Relaxed point defects in La3Pd2 (C2/m)

Each is one defect in a periodic cell, named by the atoms that it adds and removes. Nearby atoms may have rearranged, and its site needn't be the most stable one. Unless it was free, the lattice is the bulk crystal's, which may come from another functional.

One interstitial H atom (HLa12Pd8, net moment 1.3 μB), relaxed in r2SCAN with the lattice free:
21
Lattice="7.2039 -1.99 -0.0874 7.2062 5.979 -0.0944 4.306 9.9538 9.9972" pbc="T T T"
La 9.076 1.998 -0.092
La 1.875 0.006 0.014
Pd 7.237 -0.012 1.413
Pd 7.211 3.995 1.402
Pd 10.158 3.966 2.069
Pd 2.966 2.008 2.179
La 12.053 5.97 3.137
La 4.874 3.985 3.235
La 8.28 1.992 3.617
La 8.317 5.972 3.656
H 10.418 5.969 4.865
La 10.428 7.957 6.171
La 10.427 11.96 6.175
La 13.846 9.962 6.573
La 6.678 7.967 6.692
Pd 8.558 9.967 7.733
Pd 15.744 11.944 7.668
Pd 11.532 9.955 8.425
Pd 11.531 13.948 8.4
La 16.856 13.936 9.791
La 9.654 11.95 9.892
